Relaxed point defects in RbScTeSe (R3m)

Each is one defect in a periodic cell, named by the atoms that it adds and removes. Nearby atoms may have rearranged, and its site needn't be the most stable one. Unless it was free, the lattice is the bulk crystal's, which may come from another functional.

Sc in place of one Rb atom (Rb11Sc13Se12Te12, charge +1, atomic moments summing to 0.7 μB), loosely relaxed in r2SCAN+rVV10:
48
Lattice="-8.2817 2.3907 -8.139 -2.0704 -8.3675 -8.139 -10.3521 1.1954 8.139" pbc="T T T"
Sc -10.35 -3.592 -11.962
Se -10.353 -5.977 -10.556
Se -6.239 -5.958 -10.546
Se -12.425 -2.406 -10.545
Se -8.285 -2.412 -10.52
Rb -16.498 -4.763 -8.088
Rb -12.418 -4.792 -8.115
Rb -8.307 -4.793 -8.12
Rb -4.145 -4.769 -8.099
Rb -10.378 -1.251 -8.109
Rb -14.504 -1.191 -8.121
Rb -6.189 -1.24 -8.104
Te -4.071 -7.212 -5.58
Te -18.703 -3.628 -5.586
Te -8.283 0.099 -5.613
Te -6.22 -3.598 -5.494
Te -12.432 0.008 -5.486
Te -8.297 -7.206 -5.446
Te -14.454 -3.577 -5.425
Te -10.391 -3.585 -5.436
Sc -14.56 -5.961 -3.799
Sc -10.291 -5.955 -3.783
Sc -6.189 -6.004 -3.815
Sc -16.621 -2.402 -3.819
Sc -8.282 -2.353 -3.829
Sc -4.199 -2.445 -3.797
Sc -12.415 -2.291 -3.777
Sc -14.46 1.165 -3.752
Sc -10.327 1.223 -3.82
Sc -6.231 1.2 -3.824
Se -8.253 -4.757 -2.408
Se -14.482 -1.196 -2.382
Se -10.334 -1.176 -2.41
Se -6.231 -1.19 -2.42
Se -12.395 2.4 -2.403
Se -12.413 -4.947 -2.219
Se -2.014 -1.133 -2.232
Se -16.599 2.452 -2.237
Rb -10.331 -3.553 0.05
Rb -12.397 0.012 0.029
Rb -8.293 0.002 0.026
Rb -4.196 0.025 0.022
Te -12.422 -2.357 2.691
Te -8.274 -2.357 2.706
Te -14.477 1.161 2.682
Te -10.348 1.198 2.727
Sc -10.358 -1.199 4.426
Sc -10.345 1.137 7.259

One Rb vacancy (Rb22Sc23Se23Te23, charge -1), relaxed in r2SCAN+rVV10:
91
Lattice="10.3521 10.7582 0 12.4225 -2.3907 8.139 12.4225 -4.7814 -8.139" pbc="T T T"
Te 12.419 -0.009 -5.451
Te 16.535 -0.016 -5.477
Te 20.703 0.029 -5.483
Te 18.631 3.59 -5.453
Te 10.39 -3.61 -5.426
Te 14.44 -3.619 -5.434
Te 22.774 3.633 -5.428
Sc 8.303 -2.41 -3.771
Sc 16.528 -2.418 -3.786
Sc 20.699 -2.386 -3.799
Sc 10.354 1.188 -3.763
Sc 14.483 1.187 -3.77
Sc 18.622 1.186 -3.783
Sc 22.777 1.22 -3.777
Sc 16.558 4.79 -3.77
Sc 20.712 4.783 -3.752
Sc 28.991 4.778 -3.773
Sc 12.418 -2.408 -3.748
Sc 24.834 4.782 -3.747
Se 16.577 -4.787 -2.362
Se 20.716 -4.776 -2.403
Se 6.199 -1.192 -2.38
Se 10.347 -1.187 -2.353
Se 14.496 -1.189 -2.361
Se 18.626 -1.205 -2.397
Se 22.774 -1.21 -2.389
Se 8.285 2.395 -2.38
Se 12.422 2.401 -2.376
Se 16.554 2.39 -2.381
Se 20.689 2.373 -2.364
Se 24.857 2.376 -2.351
Se 29.013 2.393 -2.366
Se 14.477 5.995 -2.377
Se 18.618 5.972 -2.355
Se 22.772 5.973 -2.324
Rb 22.857 -3.723 0.025
Rb 26.841 -3.722 0.033
Rb 14.512 -3.586 0.032
Rb 18.668 -3.599 0.02
Rb 3.991 -0.005 0.035
Rb 8.248 0.006 0.027
Rb 12.428 0.019 0.03
Rb 16.579 0.005 0.024
Rb 20.713 -0.032 0.026
Rb 24.843 -0.034 0.036
Rb 28.994 -0.008 0.037
Rb 6.204 3.594 0.025
Rb 10.353 3.62 0.024
Rb 14.483 3.62 0.032
Rb 18.621 3.583 0.035
Rb 22.772 3.566 0.036
Rb 26.949 3.579 0.034
Rb 31.21 3.592 0.032
Rb 16.532 7.189 0.038
Rb 20.687 7.176 0.038
Rb 8.356 7.313 0.035
Rb 12.344 7.316 0.037
Te 12.431 -2.384 2.633
Te 10.344 1.207 2.646
Te 16.581 -2.385 2.653
Te 20.732 -2.409 2.668
Te 6.181 1.186 2.655
Te 14.514 1.209 2.661
Te 18.644 1.197 2.679
Te 22.775 1.189 2.68
Te 26.913 1.192 2.68
Te 12.427 4.811 2.669
Te 16.571 4.79 2.688
Te 20.707 4.778 2.662
Te 24.849 4.776 2.656
Te 29.008 4.773 2.665
Te 14.488 8.364 2.698
Te 18.627 8.373 2.662
Sc 10.375 -1.201 4.349
Sc 12.422 2.375 4.349
Sc 14.48 -1.202 4.355
Sc 18.641 -1.207 4.361
Sc 16.572 2.396 4.375
Sc 20.71 2.402 4.37
Sc 24.841 2.404 4.364
Sc 14.5 5.972 4.383
Sc 18.667 5.997 4.368
Sc 22.781 6.006 4.354
Sc 26.902 5.992 4.353
Se 12.425 -0.014 5.702
Se 16.571 -0.003 5.748
Se 20.734 7.192 5.711
Se 24.835 7.184 5.704
Se 14.495 3.565 5.771
Se 18.656 3.601 5.771
Se 22.778 3.6 5.75
